Relaxed structures: Pm-3m AuZn(100) on I4/mcm Co2B(101)

6 cells of AuZn(100) on 4 of Co2B(101), with [010] along [10-1]; the film is strained by +4.3% and +3.4% in the plane and −6.7% along its normal. The learned potential PET-MAD placed the film on the substrate, for up to three pairs of terminations. DFT then relaxed up to 6 Å on each side of the interface, with the rest of the substrate held and the rest of the film rigid, and the same atoms of each slab alone.

The interface (24 Au, 28 B, 56 Co and 24 Zn atoms), relaxed in r2SCAN+rVV10:
132
Lattice="5.1771 3.9182 0 -5.9308 7.8363 0 0 0 35.84" pbc="T T F"
Co -1.991 3.618 7.026
Co 2.08 3.618 7.026
Co -4.956 7.536 7.026
Co -0.885 7.536 7.026
B 2.011 1.522 7.288
B -0.954 5.44 7.288
B 3.117 5.44 7.288
B 0.151 9.358 7.288
Co -0.025 2.024 7.55
Co -2.99 5.943 7.55
Co 1.081 5.943 7.55
Co -1.884 9.861 7.55
Co -0.025 4.101 8.632
Co 4.047 4.101 8.632
Co -2.99 8.019 8.632
Co 1.081 8.019 8.632
B 0.905 0.685 8.894
B -2.06 4.603 8.894
B 2.011 4.603 8.894
B -0.955 8.521 8.894
Co 1.942 2.508 9.156
Co -1.024 6.426 9.156
Co 3.047 6.426 9.156
Co 0.082 10.344 9.156
Co -0.131 1.944 10.238
Co -3.097 5.862 10.238
Co 0.974 5.862 10.238
Co -1.991 9.78 10.238
B 0.905 3.766 10.5
B 4.976 3.766 10.5
B -2.06 7.684 10.5
B 2.011 7.684 10.5
Co -1.131 4.269 10.762
Co 2.941 4.269 10.762
Co -4.096 8.187 10.762
Co -0.025 8.187 10.762
Co 1.835 2.427 11.844
Co -1.131 6.345 11.844
Co 2.941 6.345 11.844
Co -0.025 10.263 11.844
B -0.201 2.929 12.106
B 3.87 2.929 12.106
B -3.166 6.847 12.106
B 0.905 6.847 12.106
Co -0.27 0.834 12.368
Co -3.236 4.752 12.368
Co 0.836 4.752 12.368
Co -2.13 8.67 12.368
Co -0.13 8.103 13.441
Co -1.23 4.176 13.456
Co 2.839 4.185 13.473
Co -4.203 8.109 13.455
B -1.288 2.098 13.714
B 2.778 2.111 13.703
B -4.266 6.016 13.701
B -0.19 6.004 13.71
Co 0.75 2.586 13.986
Co -2.228 6.511 13.962
Co 1.854 6.495 13.979
Co -1.118 10.433 13.974
Co -0.385 0.754 15.046
Co -3.331 4.658 15.008
Co -2.248 8.596 15.011
Co 0.74 4.655 15.051
B -1.294 5.158 15.342
B 1.647 1.246 15.405
B 2.761 5.164 15.418
B -0.214 9.09 15.352
Co -1.346 3.068 15.62
Co 2.72 3.067 15.635
Co -4.333 6.977 15.585
Co -0.248 6.986 15.562
Co -2.33 6.438 16.608
Co 0.631 2.57 16.75
Co 1.734 6.496 16.686
B -1.284 8.336 16.74
B 0.596 0.463 16.778
B -2.374 4.415 16.811
B 1.687 4.418 16.839
Co -1.215 10.379 16.769
Co 0.779 8.73 17.106
Co -0.363 4.89 17.175
Co 3.755 4.86 17.214
Co -3.259 8.724 17.158
Zn 2.783 2.936 18.403
Zn -1.441 3.083 18.441
Zn -3.965 6.719 18.377
Zn -0.632 7.136 18.351
Zn 0.636 1.08 18.819
Zn 1.423 5.435 18.858
Au 1.444 8.072 19.67
Au -2.868 8.477 19.916
Au -1.06 5.316 20.039
Au 3.59 4.831 20.125
Au -0.625 10.232 20.087
Au 0.848 3.204 20.263
Zn -3.318 6.141 21.34
Zn -0.723 7.756 21.285
Zn -1.615 3.251 21.515
Zn 0.728 0.767 21.552
Zn 1.282 5.52 21.578
Zn 3.125 2.68 21.66
Au 1.398 7.799 22.902
Au 3.542 4.98 23.014
Au -1.069 5.617 22.96
Au -2.954 8.199 22.953
Au -0.413 10.212 22.974
Au 0.839 3.094 23.054
Zn 0.599 0.768 24.473
Zn 3.188 2.727 24.473
Zn -1.377 3.38 24.473
Zn 1.211 5.339 24.473
Zn -3.354 5.992 24.473
Zn -0.766 7.951 24.473
Au 0.903 3.05 25.896
Au 3.492 5.01 25.896
Au -1.074 5.663 25.896
Au 1.515 7.622 25.896
Au -3.05 8.275 25.896
Au -0.462 10.234 25.896
Zn 0.592 0.76 27.525
Zn 3.18 2.719 27.525
Zn -1.385 3.372 27.525
Zn 1.203 5.331 27.525
Zn -3.362 5.984 27.525
Zn -0.774 7.943 27.525
Au 0.895 3.042 28.794
Au 3.483 5.001 28.794
Au -1.082 5.654 28.794
Au 1.507 7.613 28.794
Au -3.059 8.266 28.794
Au -0.47 10.225 28.794

The strained slab of Pm-3m AuZn(100) alone (24 Au and 24 Zn atoms), relaxed in r2SCAN+rVV10:
48
Lattice="5.1771 3.9182 0 -5.9308 7.8363 0 0 0 24" pbc="T T F"
Zn -3.763 7.936 6.614
Zn 0.315 1.832 7.189
Zn 2.822 2.552 7.401
Zn -1.577 3.785 7.527
Au -3.603 5.446 7.548
Zn -0.842 8.501 7.566
Au 0.919 4.236 7.708
Zn 1.302 6.82 7.883
Au -0.69 11.064 7.904
Au 3.388 5.262 8.645
Au -1.043 6.091 8.688
Au -2.949 8.247 9.055
Zn 0.568 0.869 10.075
Zn 3.29 2.815 10.1
Zn -1.175 3.399 10.241
Zn 1.158 5.242 10.207
Zn -3.427 5.838 10.202
Zn -0.606 8.061 10.413
Au 1.674 7.5 11.547
Au 1.038 3.003 11.596
Au 3.525 4.996 11.647
Au -0.433 10.38 11.584
Au -1.1 5.678 11.652
Au -3.041 8.285 11.787
Zn 0.628 0.783 13.159
Zn 3.217 2.742 13.159
Zn -1.349 3.395 13.159
Zn 1.24 5.354 13.159
Zn -3.326 6.007 13.159
Zn -0.737 7.966 13.159
Au 0.932 3.065 14.582
Au 3.521 5.024 14.582
Au -1.045 5.677 14.582
Au 1.544 7.636 14.582
Au -3.022 8.289 14.582
Au -0.433 10.248 14.582
Zn 0.62 0.775 16.212
Zn 3.209 2.734 16.212
Zn -1.357 3.387 16.212
Zn 1.232 5.346 16.212
Zn -3.334 5.999 16.212
Zn -0.745 7.958 16.212
Au 0.924 3.057 17.481
Au 3.512 5.016 17.481
Au -1.053 5.669 17.481
Au 1.535 7.628 17.481
Au -3.03 8.281 17.481
Au -0.442 10.24 17.481

The interface (24 Au, 28 B, 56 Co and 24 Zn atoms), relaxed in r2SCAN+rVV10:
132
Lattice="5.1771 3.9182 0 -5.9308 7.8363 0 0 0 35.84" pbc="T T F"
Co -1.991 3.618 7.029
Co 2.08 3.618 7.029
Co -4.956 7.536 7.029
Co -0.885 7.536 7.029
B 2.011 1.522 7.291
B -0.954 5.44 7.291
B 3.117 5.44 7.291
B 0.151 9.358 7.291
Co -0.025 2.024 7.553
Co -2.99 5.943 7.553
Co 1.081 5.943 7.553
Co -1.884 9.861 7.553
Co -0.025 4.101 8.635
Co 4.047 4.101 8.635
Co -2.99 8.019 8.635
Co 1.081 8.019 8.635
B 0.905 0.685 8.896
B -2.06 4.603 8.896
B 2.011 4.603 8.896
B -0.955 8.521 8.896
Co 1.942 2.508 9.158
Co -1.024 6.426 9.158
Co 3.047 6.426 9.158
Co 0.082 10.344 9.158
Co -0.131 1.944 10.241
Co -3.097 5.862 10.241
Co 0.974 5.862 10.241
Co -1.991 9.78 10.241
B 0.905 3.766 10.502
B 4.976 3.766 10.502
B -2.06 7.684 10.502
B 2.011 7.684 10.502
Co -1.131 4.269 10.764
Co 2.941 4.269 10.764
Co -4.096 8.187 10.764
Co -0.025 8.187 10.764
Co 1.835 2.427 11.846
Co -1.131 6.345 11.846
Co 2.941 6.345 11.846
Co -0.025 10.263 11.846
B -0.201 2.929 12.108
B 3.87 2.929 12.108
B -3.166 6.847 12.108
B 0.905 6.847 12.108
Co -0.27 0.834 12.37
Co -3.236 4.752 12.37
Co 0.836 4.752 12.37
Co -2.13 8.67 12.37
Co -1.234 4.176 13.449
Co -0.131 8.106 13.444
Co 2.834 4.186 13.47
Co -4.206 8.117 13.455
B -1.298 2.095 13.719
B 2.772 2.104 13.708
B -4.263 6.018 13.681
B -0.196 6.003 13.711
Co 0.737 2.582 13.986
Co -2.231 6.514 13.964
Co 1.846 6.499 13.978
Co -1.131 10.427 13.976
Co -3.336 4.663 15.026
Co -2.259 8.587 15.041
Co -0.393 0.746 15.058
Co 0.731 4.655 15.055
B -1.306 5.168 15.305
B 1.622 1.248 15.411
B 2.739 5.164 15.395
B -0.236 9.097 15.359
Co -1.358 3.073 15.601
Co 2.668 3.06 15.616
Co -4.337 6.965 15.561
Co -0.251 7.003 15.563
Co -2.321 6.446 16.61
Co 1.734 6.487 16.684
Co -1.248 10.379 16.695
Co 0.618 2.548 16.799
B 1.702 4.395 16.848
B -5.327 8.26 16.774
B -1.235 8.331 16.798
B -2.385 4.375 16.864
Co -0.404 4.896 17.128
Co 0.775 8.786 17.106
Co 3.706 4.82 17.201
Co -3.276 8.62 17.184
Au -0.609 7.16 18.64
Au -1.48 3.116 18.694
Au 2.92 2.805 18.778
Au 0.644 0.592 18.946
Au 1.431 5.177 19.007
Au -3.197 6.057 19.04
Zn -0.607 9.736 19.188
Zn -2.929 8.355 20.123
Zn 1.53 7.607 20.171
Zn 0.719 2.903 20.298
Zn -0.961 5.282 20.332
Zn 3.678 4.876 20.36
Au -0.71 8.108 21.471
Au 3.23 2.632 21.73
Au -1.511 3.236 21.809
Au 1.321 5.166 21.812
Au -3.276 5.926 21.814
Au -5.159 8.357 21.755
Zn 0.914 2.882 23.188
Zn 3.619 4.857 23.224
Zn -0.978 5.619 23.158
Zn 1.409 7.526 23.163
Zn -2.9 8.176 23.187
Zn -0.426 10.088 23.2
Au 0.653 0.636 24.726
Au 3.241 2.595 24.726
Au -1.324 3.248 24.726
Au 1.264 5.207 24.726
Au -3.301 5.861 24.726
Au -0.713 7.82 24.726
Zn 0.958 2.922 26.108
Zn 3.546 4.881 26.108
Zn -1.019 5.534 26.108
Zn 1.569 7.493 26.108
Zn -2.996 8.146 26.108
Zn -0.408 10.105 26.108
Au 0.648 0.631 27.713
Au 3.236 2.591 27.713
Au -1.329 3.244 27.713
Au 1.259 5.203 27.713
Au -3.306 5.856 27.713
Au -0.718 7.815 27.713
Zn 0.953 2.918 28.876
Zn 3.541 4.877 28.876
Zn -1.024 5.53 28.876
Zn 1.564 7.49 28.876
Zn -3.001 8.143 28.876
Zn -0.413 10.102 28.876

The strained slab of Pm-3m AuZn(100) alone (24 Au and 24 Zn atoms), relaxed in r2SCAN+rVV10:
48
Lattice="5.1771 3.9182 0 -5.9308 7.8363 0 0 0 24" pbc="T T F"
Au 0.69 2.196 6.642
Au 3.25 2.994 7.348
Zn -5.347 7.583 7.319
Au -1.361 3.993 7.394
Au 1.332 5.051 7.405
Au -3.264 6.033 7.383
Zn -0.784 6.481 7.662
Au -0.65 9.011 7.784
Zn 3.817 5.377 8.135
Zn 1.484 7.507 8.482
Zn -3.08 8.37 8.49
Zn 0.982 2.96 9.021
Au 0.591 0.488 10.05
Au 3.349 2.614 10.226
Au -1.439 3.211 10.181
Au -3.215 5.901 10.215
Au -0.772 7.655 10.225
Au 1.303 5.303 10.272
Zn -0.343 10.036 11.55
Zn 0.956 2.906 11.628
Zn 3.607 4.883 11.612
Zn -1.002 5.454 11.615
Zn 1.541 7.577 11.61
Zn -3.057 8.189 11.581
Au 0.662 0.647 13.156
Au 3.25 2.606 13.156
Au -1.315 3.259 13.156
Au 1.274 5.218 13.156
Au -3.292 5.871 13.156
Au -0.704 7.831 13.156
Zn 0.967 2.933 14.538
Zn 3.555 4.892 14.538
Zn -1.01 5.545 14.538
Zn 1.578 7.504 14.538
Zn -2.987 8.157 14.538
Zn -0.399 10.116 14.538
Au 0.657 0.642 16.143
Au 3.245 2.601 16.143
Au -1.32 3.254 16.143
Au 1.269 5.213 16.143
Au -3.297 5.866 16.143
Au -0.709 7.825 16.143
Zn 0.962 2.929 17.306
Zn 3.55 4.888 17.306
Zn -1.015 5.541 17.306
Zn 1.573 7.5 17.306
Zn -2.992 8.153 17.306
Zn -0.404 10.113 17.306
